Relaxed structures: P6/mmm ZrB2(11-20) on Fm-3m Cu(100)

2 cells of ZrB2(11-20) on 6 of Cu(100), with [0001] along [001]; the film is strained by +0.6% and −2.3% in the plane and +0.0% along its normal. The learned potential PET-MAD placed the film on the substrate, for up to three pairs of terminations. DFT then relaxed up to 6 Å on each side of the interface, with the rest of the substrate held and the rest of the film rigid, and the same atoms of each slab alone.

The interface (32 B, 42 Cu and 16 Zr atoms), relaxed in r2SCAN+rVV10:
90
Lattice="2.5239 2.5239 0 -7.5718 7.5718 0 0 0 38.4" pbc="T T F"
Cu 0 2.523 7.392
Cu 2.524 2.523 7.392
Cu -2.524 5.047 7.392
Cu 0 5.047 7.392
Cu -5.048 7.57 7.392
Cu -2.524 7.571 7.392
Cu 1.261 1.261 9.11
Cu -1.263 3.784 9.11
Cu 1.261 3.784 9.11
Cu -3.787 6.308 9.11
Cu -1.263 6.308 9.11
Cu -3.787 8.832 9.11
Cu 0.001 0.001 10.887
Cu -2.523 2.525 10.887
Cu 0.001 2.525 10.887
Cu -5.047 5.049 10.887
Cu -2.523 5.049 10.887
Cu -5.047 7.573 10.887
Cu -1.262 1.262 12.641
Cu 1.262 1.262 12.641
Cu -3.786 3.786 12.641
Cu -1.262 3.786 12.641
Cu -6.31 6.31 12.641
Cu -3.786 6.31 12.641
Cu -2.5 2.545 14.399
Cu -0.024 2.503 14.399
Cu 2.513 2.513 14.401
Cu -5.027 5.072 14.399
Cu -2.513 5.059 14.401
Cu -5.069 7.548 14.399
Cu 1.238 1.238 16.151
Cu 1.186 3.703 16.176
Cu -3.762 3.81 16.152
Cu -1.186 3.869 16.174
Cu -3.703 6.386 16.174
Cu -3.869 8.758 16.175
Cu -0.165 1.979 17.973
Cu -2.356 3.074 17.974
Cu -4.498 5.216 17.974
Cu -5.593 7.407 17.973
Cu 2.102 2.102 18.737
Cu -2.099 5.473 18.735
Zr 0.002 3.789 19.904
Zr -3.784 7.574 19.904
B 0.05 1.288 19.978
B -2.569 3.765 19.979
B -3.807 5.003 19.979
B -6.284 7.622 19.978
B -0.634 1.907 21.498
Zr 1.909 1.91 21.502
B -1.886 3.146 21.498
B -4.426 5.687 21.498
Zr -1.905 5.667 21.502
B -5.665 6.939 21.498
B 0.008 1.268 23.099
B -2.527 3.785 23.099
Zr 0.002 3.788 23.098
B -3.787 5.045 23.099
B -6.304 7.58 23.099
Zr -3.784 7.574 23.098
B -0.629 1.898 24.681
Zr 1.898 1.898 24.686
B -1.89 3.155 24.681
B -4.416 5.682 24.681
Zr -1.893 5.679 24.686
B -5.674 6.943 24.681
B 0.004 1.263 26.264
B -2.523 3.79 26.265
Zr 0.003 3.788 26.264
B -3.782 5.049 26.264
B -6.309 7.576 26.265
Zr -3.783 7.574 26.264
B -0.63 1.896 27.834
B -1.89 3.157 27.835
B -4.416 5.682 27.834
B -5.676 6.943 27.835
Zr 1.895 1.896 27.852
Zr -1.891 5.682 27.852
B 0.007 1.259 29.435
B -2.529 3.794 29.435
Zr 0.002 3.789 29.427
B -3.779 5.045 29.435
B -6.315 7.58 29.435
Zr -3.784 7.574 29.427
B -0.663 1.93 30.909
B -1.857 3.121 30.907
B -4.449 5.716 30.909
B -5.642 6.907 30.907
Zr 1.892 1.895 31.051
Zr -1.894 5.681 31.051

The strained slab of P6/mmm ZrB2(11-20) alone (32 B and 16 Zr atoms), relaxed in r2SCAN+rVV10:
48
Lattice="2.5239 2.5239 0 -7.5718 7.5718 0 0 0 25.6" pbc="T T F"
Zr 0.003 3.79 7.177
Zr -3.783 7.576 7.177
B 0.042 1.227 7.35
B -2.557 3.827 7.349
B -3.743 5.013 7.35
B -6.343 7.612 7.349
B -0.637 1.907 8.813
Zr 1.897 1.896 8.818
B -1.878 3.147 8.813
B -4.423 5.692 8.813
Zr -1.889 5.682 8.818
B -5.664 6.933 8.813
B 0.003 1.266 10.423
B -2.519 3.788 10.422
Zr 0.004 3.789 10.423
B -3.783 5.052 10.423
B -6.305 7.574 10.422
Zr -3.782 7.575 10.423
B -0.628 1.897 12.003
Zr 1.897 1.896 12.016
B -1.888 3.157 12.003
B -4.414 5.683 12.003
Zr -1.889 5.682 12.016
B -5.674 6.943 12.003
B 0.006 1.264 13.588
B -2.521 3.791 13.588
Zr 0.004 3.789 13.588
B -3.78 5.05 13.588
B -6.307 7.577 13.588
Zr -3.782 7.575 13.588
B -0.628 1.896 15.158
Zr 1.897 1.896 15.176
B -1.889 3.157 15.159
B -4.414 5.682 15.158
Zr -1.889 5.682 15.176
B -5.674 6.943 15.159
B 0.009 1.259 16.758
B -2.527 3.795 16.758
Zr 0.003 3.789 16.751
B -3.777 5.045 16.758
B -6.313 7.581 16.758
Zr -3.783 7.575 16.751
B -0.662 1.93 18.232
B -1.855 3.122 18.23
B -4.448 5.716 18.232
B -5.641 6.908 18.23
Zr 1.894 1.895 18.375
Zr -1.892 5.681 18.375
